Relaxed crystal structures

AlGe (Pbca), relaxed in r2SCAN:
{"group": "Pbca", "cell": {"a": 5.691, "b": 7.339, "c": 7.736}, "sites": [["Al", "8c", 0.4748, 0.1068, 0.8571], ["Ge", "8c", 0.1406, 0.0791, 0.0958]]}

Al3Ge2Sb3 (R3m), relaxed in r2SCAN:
{"group": "R3m", "cell": {"a": 4.287, "c": 42.126}, "sites": [["Ge", "3a", 0, 0, 0], ["Al", "3a", 0, 0, 0.0594], ["Sb", "3a", 0, 0, 0.2523], ["Ge", "3a", 0, 0, 0.3158], ["Sb", "3a", 0, 0, 0.5005], ["Al", "3a", 0, 0, 0.5638], ["Sb", "3a", 0, 0, 0.7483], ["Al", "3a", 0, 0, 0.8115]]}

Al3Ge2As3 (R3m), relaxed in r2SCAN:
{"group": "R3m", "cell": {"a": 4.016, "c": 39.5}, "sites": [["Ge", "3a", 0, 0, 0], ["Al", "3a", 0, 0, 0.0633], ["As", "3a", 0, 0, 0.2501], ["Ge", "3a", 0, 0, 0.3126], ["As", "3a", 0, 0, 0.5007], ["Al", "3a", 0, 0, 0.5628], ["As", "3a", 0, 0, 0.7511], ["Al", "3a", 0, 0, 0.8131]]}

AlGeAs (P3m1), relaxed in r2SCAN:
{"group": "P3m1", "cell": {"a": 4.018, "c": 9.878}, "sites": [["Ge", "1a", 0, 0, 0], ["Al", "1a", 0, 0, 0.2527], ["As", "1b", "1/3", "2/3", 0.3372], ["Al", "1b", "1/3", "2/3", 0.5851], ["As", "1c", "2/3", "1/3", 0.6675], ["Ge", "1c", "2/3", "1/3", 0.9173]]}

SrAl2Ge2 (Pnma), relaxed in r2SCAN:
{"group": "Pnma", "cell": {"a": 10.136, "b": 4.167, "c": 10.822}, "sites": [["Sr", "4c", 0.2515, 0.25, 0.3192], ["Al", "4c", 0.0442, 0.25, 0.6111], ["Al", "4c", 0.0958, 0.25, 0.0469], ["Ge", "4c", 0.4777, 0.25, 0.6637], ["Ge", "4c", 0.3444, 0.25, 0.0352]]}

CaAl2Ge2 (Pnma), relaxed in r2SCAN:
{"group": "Pnma", "cell": {"a": 10.045, "b": 4.086, "c": 10.612}, "sites": [["Ca", "4c", 0.2559, 0.25, 0.3125], ["Al", "4c", 0.048, 0.25, 0.6055], ["Al", "4c", 0.0918, 0.25, 0.0468], ["Ge", "4c", 0.4766, 0.25, 0.6697], ["Ge", "4c", 0.3373, 0.25, 0.0285]]}
